Relaxed surfaces of ErNi4P2 (P42/mnm)

Miller indices refer to the conventional cell with roughly a = 7.0 Å, c = 3.5 Å. A slab's termination, or an adsorbate's site, needn't be the most stable one. Unless it was free, the lattice is the bulk crystal's, which may come from another functional.

A (211) slab with C added as an adsorbate (1 C, 8 Er, 32 Ni and 16 P atoms), relaxed in RPBE with the first 32 atoms held:
57
Lattice="8.0064 0 0 -3.2746 9.6284 0 0 0 24.0595" pbc="T T F"
P 4.136 1.603 6.547
Ni 1.917 9.245 6.591
P 0.128 1.39 6.777
Ni 3.318 7.044 6.921
Ni 2.069 2.51 7.047
Er 4.684 4.317 7.138
Er -0.941 9.187 7.189
Ni 1.717 5.106 7.319
Ni -0.257 3.538 7.362
P 1.178 7.299 7.369
Ni -0.674 6.07 7.476
Ni 6.082 1.69 7.752
P 5.35 7.062 7.782
Ni 4.208 9.168 7.918
Ni 3.691 1.74 8.825
P 2.522 3.76 8.913
Ni 1.763 9.159 9.042
P 6.454 3.473 9.184
Ni 0.412 4.735 9.457
Er 0.743 1.701 9.601
Ni 6.014 5.711 9.585
Er 3.063 6.519 9.569
Ni 0.162 7.296 9.567
Ni -2.269 8.259 9.77
P -0.327 9.516 9.973
Ni 4.422 3.846 10.169
P 3.706 9.233 10.211
Ni 5.777 1.61 10.383
Ni 2.049 3.924 11.176
P 0.846 5.93 11.348
Ni 3.405 1.689 11.39
P 4.878 5.647 11.586
Ni -1.2 6.906 11.79
Er -0.909 3.832 12.019
Ni 4.387 7.859 11.982
Er 1.49 8.64 12
Ni -1.472 9.465 11.976
Ni 7.41 0.783 12.091
P 1.371 2.074 12.366
P 5.303 1.767 12.634
Ni 2.804 6.001 12.559
Ni 4.114 3.786 12.747
Ni 0.36 6.114 13.564
P -0.823 8.143 13.758
Ni 1.655 3.81 13.853
Ni -2.822 9.048 14.088
Ni 6.101 0.38 14.216
Ni 0.06 1.956 14.197
P 3.344 7.786 14.226
Er 3.152 1.233 14.41
Er 5.557 5.946 14.393
Ni 5.832 3.041 14.473
C -0.39 3.76 14.681
Ni 1.205 8.143 14.682
P 3.749 3.923 15.015
Ni 2.528 5.826 15.032
P 0.427 5.073 15.547

A (211) slab with C added as an adsorbate (1 C, 8 Er, 32 Ni and 16 P atoms), relaxed in RPBE with the first 32 atoms held:
57
Lattice="8.0064 0 0 -3.2746 9.6284 0 0 0 24.0595" pbc="T T F"
P 4.136 1.603 6.547
Ni 1.917 9.245 6.591
P 0.128 1.39 6.777
Ni 3.318 7.044 6.921
Ni 2.069 2.51 7.047
Er 4.684 4.317 7.138
Er -0.941 9.187 7.189
Ni 1.717 5.106 7.319
Ni -0.257 3.538 7.362
P 1.178 7.299 7.369
Ni -0.674 6.07 7.476
Ni 6.082 1.69 7.752
P 5.35 7.062 7.782
Ni 4.208 9.168 7.918
Ni 3.691 1.74 8.825
P 2.522 3.76 8.913
Ni 1.763 9.159 9.042
P 6.454 3.473 9.184
Ni 0.412 4.735 9.457
Er 0.743 1.701 9.601
Ni 6.014 5.711 9.585
Er 3.063 6.519 9.569
Ni 0.162 7.296 9.567
Ni -2.269 8.259 9.77
P -0.327 9.516 9.973
Ni 4.422 3.846 10.169
P 3.706 9.233 10.211
Ni 5.777 1.61 10.383
Ni 2.049 3.924 11.176
P 0.846 5.93 11.348
Ni 3.405 1.689 11.39
P 4.878 5.647 11.586
Ni -1.188 6.904 11.794
Er -0.915 3.833 11.989
Ni 4.391 7.861 11.966
Er 1.486 8.636 12.007
Ni -1.469 9.457 11.97
Ni 7.405 0.789 12.098
P 1.368 2.067 12.365
Ni 2.796 6.007 12.55
P 5.309 1.767 12.649
Ni 4.141 3.792 12.747
Ni 0.295 6.013 13.632
Ni 1.73 3.83 13.814
P -0.826 8.123 13.76
Ni -2.82 9.052 14.063
Ni 6.072 0.374 14.23
Ni 0.067 1.94 14.189
P 3.336 7.82 14.247
Er 3.137 1.227 14.417
Er 5.448 5.99 14.358
Ni 5.723 2.978 14.545
Ni 1.18 8.11 14.702
P 3.713 3.932 15.034
P -0.383 3.969 14.951
Ni 2.544 5.886 15.081
C 0.879 5.147 15.226

A (211) slab (8 Er, 32 Ni and 16 P atoms), relaxed in RPBE with the first 32 atoms held:
56
Lattice="8.0064 0 0 -3.2746 9.6284 0 0 0 24.0595" pbc="T T F"
P 4.136 1.603 6.547
Ni 1.917 9.245 6.591
P 0.128 1.39 6.777
Ni 3.318 7.044 6.921
Ni 2.069 2.51 7.047
Er 4.684 4.317 7.138
Er -0.941 9.187 7.189
Ni 1.717 5.106 7.319
Ni -0.257 3.538 7.362
P 1.178 7.299 7.369
Ni -0.674 6.07 7.476
Ni 6.082 1.69 7.752
P 5.35 7.062 7.782
Ni 4.208 9.168 7.918
Ni 3.691 1.74 8.825
P 2.522 3.76 8.913
Ni 1.763 9.159 9.042
P 6.454 3.473 9.184
Ni 0.412 4.735 9.457
Er 0.743 1.701 9.601
Ni 6.014 5.711 9.585
Er 3.063 6.519 9.569
Ni 0.162 7.296 9.567
Ni -2.269 8.259 9.77
P -0.327 9.516 9.973
Ni 4.422 3.846 10.169
P 3.706 9.233 10.211
Ni 5.777 1.61 10.383
Ni 2.049 3.924 11.176
P 0.846 5.93 11.348
Ni 3.405 1.689 11.39
P 4.878 5.647 11.586
Ni -1.185 6.903 11.791
Er -0.923 3.832 11.959
Ni 4.39 7.867 11.992
Er 1.489 8.643 11.989
Ni -1.461 9.452 11.976
Ni 7.415 0.799 12.102
P 1.373 2.061 12.376
Ni 2.79 6.005 12.516
P 5.304 1.773 12.646
Ni 4.136 3.793 12.734
Ni 0.343 5.992 13.643
Ni 1.744 3.843 13.809
P -0.799 8.1 13.777
Ni -2.782 9.09 14.086
Ni 6.109 0.424 14.238
Ni 0.079 1.993 14.199
P 3.373 7.861 14.192
Er 3.143 1.215 14.421
Er 5.493 5.972 14.372
Ni 5.758 3.022 14.511
Ni 1.231 8.118 14.636
P -0.308 4.141 14.783
P 3.691 3.928 15.013
Ni 2.637 5.915 14.968

A (211) slab with O added as an adsorbate (8 Er, 32 Ni, 1 O and 16 P atoms), relaxed in RPBE with the first 32 atoms held:
57
Lattice="8.0064 0 0 -3.2746 9.6284 0 0 0 24.0595" pbc="T T F"
P 4.136 1.603 6.547
Ni 1.917 9.245 6.591
P 0.128 1.39 6.777
Ni 3.318 7.044 6.921
Ni 2.069 2.51 7.047
Er 4.684 4.317 7.138
Er -0.941 9.187 7.189
Ni 1.717 5.106 7.319
Ni -0.257 3.538 7.362
P 1.178 7.299 7.369
Ni -0.674 6.07 7.476
Ni 6.082 1.69 7.752
P 5.35 7.062 7.782
Ni 4.208 9.168 7.918
Ni 3.691 1.74 8.825
P 2.522 3.76 8.913
Ni 1.763 9.159 9.042
P 6.454 3.473 9.184
Ni 0.412 4.735 9.457
Er 0.743 1.701 9.601
Ni 6.014 5.711 9.585
Er 3.063 6.519 9.569
Ni 0.162 7.296 9.567
Ni -2.269 8.259 9.77
P -0.327 9.516 9.973
Ni 4.422 3.846 10.169
P 3.706 9.233 10.211
Ni 5.777 1.61 10.383
Ni 2.049 3.924 11.176
P 0.846 5.93 11.348
Ni 3.405 1.689 11.39
P 4.878 5.647 11.586
Ni -1.187 6.884 11.76
Er -0.923 3.822 11.958
Er 1.487 8.657 11.99
Ni -1.472 9.449 11.989
Ni 7.42 0.83 12.134
Ni 4.414 7.899 12.055
P 1.361 2.072 12.38
Ni 2.797 6.013 12.504
P 5.295 1.762 12.651
Ni 4.131 3.788 12.715
Ni 0.339 5.957 13.62
P -0.788 8.032 13.7
Ni 1.75 3.848 13.778
Ni 6.057 0.406 14.246
P 3.365 7.85 14.157
Ni -2.753 9.017 14.275
Ni 0.101 1.989 14.407
Er 5.486 5.962 14.373
Ni 5.751 3.019 14.479
Er 3.008 1.16 14.573
Ni 1.223 8.066 14.622
P -0.327 4.142 14.771
Ni 2.633 5.905 14.947
P 3.69 3.919 14.99
O 1.142 0.762 15.444

A (211) slab with O added as an adsorbate (8 Er, 32 Ni, 1 O and 16 P atoms), relaxed in RPBE with the first 32 atoms held:
57
Lattice="8.0064 0 0 -3.2746 9.6284 0 0 0 24.0595" pbc="T T F"
P 4.136 1.603 6.547
Ni 1.917 9.245 6.591
P 0.128 1.39 6.777
Ni 3.318 7.044 6.921
Ni 2.069 2.51 7.047
Er 4.684 4.317 7.138
Er -0.941 9.187 7.189
Ni 1.717 5.106 7.319
Ni -0.257 3.538 7.362
P 1.178 7.299 7.369
Ni -0.674 6.07 7.476
Ni 6.082 1.69 7.752
P 5.35 7.062 7.782
Ni 4.208 9.168 7.918
Ni 3.691 1.74 8.825
P 2.522 3.76 8.913
Ni 1.763 9.159 9.042
P 6.454 3.473 9.184
Ni 0.412 4.735 9.457
Er 0.743 1.701 9.601
Ni 6.014 5.711 9.585
Er 3.063 6.519 9.569
Ni 0.162 7.296 9.567
Ni -2.269 8.259 9.77
P -0.327 9.516 9.973
Ni 4.422 3.846 10.169
P 3.706 9.233 10.211
Ni 5.777 1.61 10.383
Ni 2.049 3.924 11.176
P 0.846 5.93 11.348
Ni 3.405 1.689 11.39
P 4.878 5.647 11.586
Ni -1.185 6.905 11.784
Er -0.927 3.838 11.953
Ni 4.393 7.876 11.983
Er 1.485 8.646 11.992
Ni -1.467 9.451 11.969
Ni 7.427 0.807 12.096
P 1.394 2.065 12.38
Ni 2.802 6.021 12.517
P 5.296 1.77 12.648
Ni 4.113 3.764 12.79
Ni 0.33 6.02 13.649
Ni 1.745 3.905 13.741
P -0.798 8.099 13.778
Ni -2.779 9.081 14.081
Ni 6.128 0.424 14.216
Ni 0.109 2.009 14.178
P 3.373 7.857 14.188
Er 5.493 5.983 14.355
Er 3.139 1.211 14.511
Ni 5.818 3.059 14.458
Ni 1.234 8.133 14.636
P -0.273 4.163 14.789
P 3.644 4.02 15.032
Ni 2.559 5.936 14.993
O 3.452 2.741 16.014

A (211) slab with H added as an adsorbate (8 Er, 1 H, 32 Ni and 16 P atoms), relaxed in RPBE with the first 32 atoms held:
57
Lattice="8.0064 0 0 -3.2746 9.6284 0 0 0 24.0595" pbc="T T F"
P 4.136 1.603 6.547
Ni 1.917 9.245 6.591
P 0.128 1.39 6.777
Ni 3.318 7.044 6.921
Ni 2.069 2.51 7.047
Er 4.684 4.317 7.138
Er -0.941 9.187 7.189
Ni 1.717 5.106 7.319
Ni -0.257 3.538 7.362
P 1.178 7.299 7.369
Ni -0.674 6.07 7.476
Ni 6.082 1.69 7.752
P 5.35 7.062 7.782
Ni 4.208 9.168 7.918
Ni 3.691 1.74 8.825
P 2.522 3.76 8.913
Ni 1.763 9.159 9.042
P 6.454 3.473 9.184
Ni 0.412 4.735 9.457
Er 0.743 1.701 9.601
Ni 6.014 5.711 9.585
Er 3.063 6.519 9.569
Ni 0.162 7.296 9.567
Ni -2.269 8.259 9.77
P -0.327 9.516 9.973
Ni 4.422 3.846 10.169
P 3.706 9.233 10.211
Ni 5.777 1.61 10.383
Ni 2.049 3.924 11.176
P 0.846 5.93 11.348
Ni 3.405 1.689 11.39
P 4.878 5.647 11.586
Ni -1.186 6.891 11.776
Er -0.918 3.82 11.959
Ni 4.411 7.885 12.038
Er 1.493 8.643 11.989
Ni -1.465 9.448 11.975
Ni 7.417 0.807 12.107
P 1.365 2.063 12.375
Ni 2.795 6.007 12.511
P 5.301 1.76 12.653
Ni 4.135 3.788 12.725
Ni 0.338 5.97 13.632
P -0.797 8.07 13.744
Ni 1.751 3.838 13.797
Ni 6.101 0.414 14.241
P 3.375 7.847 14.177
Ni -2.762 9.082 14.184
Ni 0.124 1.97 14.304
Er 3.099 1.182 14.437
Er 5.496 5.962 14.377
Ni 5.756 3.016 14.494
Ni 1.233 8.095 14.622
P -0.309 4.127 14.776
P 3.694 3.915 15.004
Ni 2.636 5.902 14.956
H 0.865 0.724 15.182

A (211) slab with H added as an adsorbate (8 Er, 1 H, 32 Ni and 16 P atoms), relaxed in RPBE with the first 32 atoms held:
57
Lattice="8.0064 0 0 -3.2746 9.6284 0 0 0 24.0595" pbc="T T F"
P 4.136 1.603 6.547
Ni 1.917 9.245 6.591
P 0.128 1.39 6.777
Ni 3.318 7.044 6.921
Ni 2.069 2.51 7.047
Er 4.684 4.317 7.138
Er -0.941 9.187 7.189
Ni 1.717 5.106 7.319
Ni -0.257 3.538 7.362
P 1.178 7.299 7.369
Ni -0.674 6.07 7.476
Ni 6.082 1.69 7.752
P 5.35 7.062 7.782
Ni 4.208 9.168 7.918
Ni 3.691 1.74 8.825
P 2.522 3.76 8.913
Ni 1.763 9.159 9.042
P 6.454 3.473 9.184
Ni 0.412 4.735 9.457
Er 0.743 1.701 9.601
Ni 6.014 5.711 9.585
Er 3.063 6.519 9.569
Ni 0.162 7.296 9.567
Ni -2.269 8.259 9.77
P -0.327 9.516 9.973
Ni 4.422 3.846 10.169
P 3.706 9.233 10.211
Ni 5.777 1.61 10.383
Ni 2.049 3.924 11.176
P 0.846 5.93 11.348
Ni 3.405 1.689 11.39
P 4.878 5.647 11.586
Ni -1.188 6.898 11.781
Er -0.924 3.828 11.957
Ni 4.4 7.877 12.008
Er 1.489 8.648 11.989
Ni -1.469 9.451 11.982
Ni 7.421 0.806 12.093
P 1.373 2.059 12.38
Ni 2.793 6.003 12.514
P 5.315 1.753 12.665
Ni 4.134 3.787 12.728
Ni 0.34 5.994 13.631
Ni 1.743 3.835 13.8
P -0.804 8.096 13.764
P 3.351 7.812 14.141
Ni -2.786 9.071 14.151
Ni 6.151 0.413 14.285
Ni 0.105 2.004 14.26
Er 3.155 1.201 14.424
Er 5.494 5.97 14.373
Ni 5.755 3.041 14.506
Ni 1.232 8.116 14.624
P -0.306 4.159 14.777
P 3.69 3.921 15.009
Ni 2.619 5.893 14.967
H 7.744 0.614 15.12

A (211) slab with H added as an adsorbate (8 Er, 1 H, 32 Ni and 16 P atoms), relaxed in RPBE with the first 32 atoms held:
57
Lattice="8.0064 0 0 -3.2746 9.6284 0 0 0 24.0595" pbc="T T F"
P 4.136 1.603 6.547
Ni 1.917 9.245 6.591
P 0.128 1.39 6.777
Ni 3.318 7.044 6.921
Ni 2.069 2.51 7.047
Er 4.684 4.317 7.138
Er -0.941 9.187 7.189
Ni 1.717 5.106 7.319
Ni -0.257 3.538 7.362
P 1.178 7.299 7.369
Ni -0.674 6.07 7.476
Ni 6.082 1.69 7.752
P 5.35 7.062 7.782
Ni 4.208 9.168 7.918
Ni 3.691 1.74 8.825
P 2.522 3.76 8.913
Ni 1.763 9.159 9.042
P 6.454 3.473 9.184
Ni 0.412 4.735 9.457
Er 0.743 1.701 9.601
Ni 6.014 5.711 9.585
Er 3.063 6.519 9.569
Ni 0.162 7.296 9.567
Ni -2.269 8.259 9.77
P -0.327 9.516 9.973
Ni 4.422 3.846 10.169
P 3.706 9.233 10.211
Ni 5.777 1.61 10.383
Ni 2.049 3.924 11.176
P 0.846 5.93 11.348
Ni 3.405 1.689 11.39
P 4.878 5.647 11.586
Ni -1.186 6.913 11.783
Er -0.925 3.837 11.965
Ni 4.385 7.866 11.989
Er 1.488 8.648 11.99
Ni -1.468 9.462 11.97
Ni 7.382 0.792 12.135
P 1.37 2.061 12.386
Ni 2.792 5.994 12.509
P 5.316 1.784 12.613
Ni 4.157 3.788 12.752
Ni 0.336 6.011 13.638
Ni 1.732 3.862 13.804
P -0.8 8.119 13.773
Ni -2.775 9.124 14.069
Ni 0.077 2.023 14.194
P 3.382 7.906 14.174
Ni 6.087 0.472 14.336
Er 3.192 1.26 14.434
Er 5.489 5.994 14.368
Ni 5.715 2.977 14.615
Ni 1.229 8.129 14.626
P -0.343 4.172 14.761
P 3.65 3.999 15.006
Ni 2.618 5.98 14.959
H 5.417 1.525 15.43

A (211) slab with N added as an adsorbate (8 Er, 1 N, 32 Ni and 16 P atoms), relaxed in RPBE with the first 32 atoms held:
57
Lattice="8.0064 0 0 -3.2746 9.6284 0 0 0 24.0595" pbc="T T F"
P 4.136 1.603 6.547
Ni 1.917 9.245 6.591
P 0.128 1.39 6.777
Ni 3.318 7.044 6.921
Ni 2.069 2.51 7.047
Er 4.684 4.317 7.138
Er -0.941 9.187 7.189
Ni 1.717 5.106 7.319
Ni -0.257 3.538 7.362
P 1.178 7.299 7.369
Ni -0.674 6.07 7.476
Ni 6.082 1.69 7.752
P 5.35 7.062 7.782
Ni 4.208 9.168 7.918
Ni 3.691 1.74 8.825
P 2.522 3.76 8.913
Ni 1.763 9.159 9.042
P 6.454 3.473 9.184
Ni 0.412 4.735 9.457
Er 0.743 1.701 9.601
Ni 6.014 5.711 9.585
Er 3.063 6.519 9.569
Ni 0.162 7.296 9.567
Ni -2.269 8.259 9.77
P -0.327 9.516 9.973
Ni 4.422 3.846 10.169
P 3.706 9.233 10.211
Ni 5.777 1.61 10.383
Ni 2.049 3.924 11.176
P 0.846 5.93 11.348
Ni 3.405 1.689 11.39
P 4.878 5.647 11.586
Ni -1.194 6.885 11.791
Er -0.921 3.837 11.964
Ni 4.391 7.864 11.968
Er 1.475 8.644 11.967
Ni -1.464 9.449 11.966
Ni 7.43 0.805 12.101
P 1.389 2.072 12.374
Ni 2.791 6.01 12.545
P 5.302 1.756 12.627
Ni 4.171 3.802 12.763
Ni 0.331 5.999 13.65
Ni 1.828 3.861 13.843
P -0.818 8.061 13.761
P 3.341 7.892 14.09
Ni -2.779 9.067 14.079
Ni 6.13 0.432 14.23
Ni 0.153 1.98 14.209
Er 3.133 1.116 14.401
Ni 5.828 2.949 14.477
Er 5.437 5.96 14.499
Ni 1.209 8.159 14.613
P -0.269 4.132 14.768
Ni 2.527 6.052 15.035
P 3.757 3.711 15.05
N 3.906 5.11 15.907

A (211) slab with N added as an adsorbate (8 Er, 1 N, 32 Ni and 16 P atoms), relaxed in RPBE with the first 32 atoms held:
57
Lattice="8.0064 0 0 -3.2746 9.6284 0 0 0 24.0595" pbc="T T F"
P 4.136 1.603 6.547
Ni 1.917 9.245 6.591
P 0.128 1.39 6.777
Ni 3.318 7.044 6.921
Ni 2.069 2.51 7.047
Er 4.684 4.317 7.138
Er -0.941 9.187 7.189
Ni 1.717 5.106 7.319
Ni -0.257 3.538 7.362
P 1.178 7.299 7.369
Ni -0.674 6.07 7.476
Ni 6.082 1.69 7.752
P 5.35 7.062 7.782
Ni 4.208 9.168 7.918
Ni 3.691 1.74 8.825
P 2.522 3.76 8.913
Ni 1.763 9.159 9.042
P 6.454 3.473 9.184
Ni 0.412 4.735 9.457
Er 0.743 1.701 9.601
Ni 6.014 5.711 9.585
Er 3.063 6.519 9.569
Ni 0.162 7.296 9.567
Ni -2.269 8.259 9.77
P -0.327 9.516 9.973
Ni 4.422 3.846 10.169
P 3.706 9.233 10.211
Ni 5.777 1.61 10.383
Ni 2.049 3.924 11.176
P 0.846 5.93 11.348
Ni 3.405 1.689 11.39
P 4.878 5.647 11.586
Ni -1.187 6.891 11.768
Er -0.93 3.835 11.953
Ni 4.405 7.898 12.035
Er 1.492 8.657 11.986
Ni -1.473 9.451 11.999
Ni 7.429 0.836 12.133
P 1.362 2.081 12.37
Ni 2.794 6.012 12.5
P 5.306 1.765 12.654
Ni 4.125 3.789 12.718
Ni 0.353 5.963 13.613
P -0.763 8.035 13.711
Ni 1.736 3.818 13.789
P 3.377 7.848 14.148
Ni 6.053 0.4 14.256
Ni -2.716 9.04 14.279
Ni 0.075 1.969 14.439
Er 5.49 5.966 14.378
Ni 5.747 3.034 14.479
Er 3.104 1.17 14.551
Ni 1.238 8.066 14.625
P -0.338 4.162 14.773
Ni 2.632 5.906 14.942
P 3.685 3.931 14.993
N 1.071 0.781 15.309

A (211) slab with N added as an adsorbate (8 Er, 1 N, 32 Ni and 16 P atoms), relaxed in RPBE with the first 32 atoms held:
57
Lattice="8.0064 0 0 -3.2746 9.6284 0 0 0 24.0595" pbc="T T F"
P 4.136 1.603 6.547
Ni 1.917 9.245 6.591
P 0.128 1.39 6.777
Ni 3.318 7.044 6.921
Ni 2.069 2.51 7.047
Er 4.684 4.317 7.138
Er -0.941 9.187 7.189
Ni 1.717 5.106 7.319
Ni -0.257 3.538 7.362
P 1.178 7.299 7.369
Ni -0.674 6.07 7.476
Ni 6.082 1.69 7.752
P 5.35 7.062 7.782
Ni 4.208 9.168 7.918
Ni 3.691 1.74 8.825
P 2.522 3.76 8.913
Ni 1.763 9.159 9.042
P 6.454 3.473 9.184
Ni 0.412 4.735 9.457
Er 0.743 1.701 9.601
Ni 6.014 5.711 9.585
Er 3.063 6.519 9.569
Ni 0.162 7.296 9.567
Ni -2.269 8.259 9.77
P -0.327 9.516 9.973
Ni 4.422 3.846 10.169
P 3.706 9.233 10.211
Ni 5.777 1.61 10.383
Ni 2.049 3.924 11.176
P 0.846 5.93 11.348
Ni 3.405 1.689 11.39
P 4.878 5.647 11.586
Ni -1.191 6.899 11.777
Er -0.925 3.838 11.971
Ni 4.398 7.877 12
Er 1.487 8.657 11.983
Ni -1.472 9.45 11.983
Ni 7.399 0.823 12.13
P 1.351 2.067 12.372
Ni 2.798 5.982 12.502
P 5.307 1.762 12.656
Ni 4.143 3.786 12.733
Ni 0.359 6.036 13.622
Ni 1.735 3.813 13.803
P -0.803 8.102 13.758
P 3.317 7.748 14.09
Ni -2.822 9.076 14.24
Ni 6.125 0.472 14.396
Er 3.165 1.215 14.416
Ni 0.132 2.004 14.396
Er 5.491 5.987 14.38
Ni 5.751 3.069 14.521
Ni 1.237 8.18 14.628
P -0.304 4.218 14.762
P 3.69 3.925 15.012
Ni 2.592 5.861 14.974
N 7.64 0.608 15.369
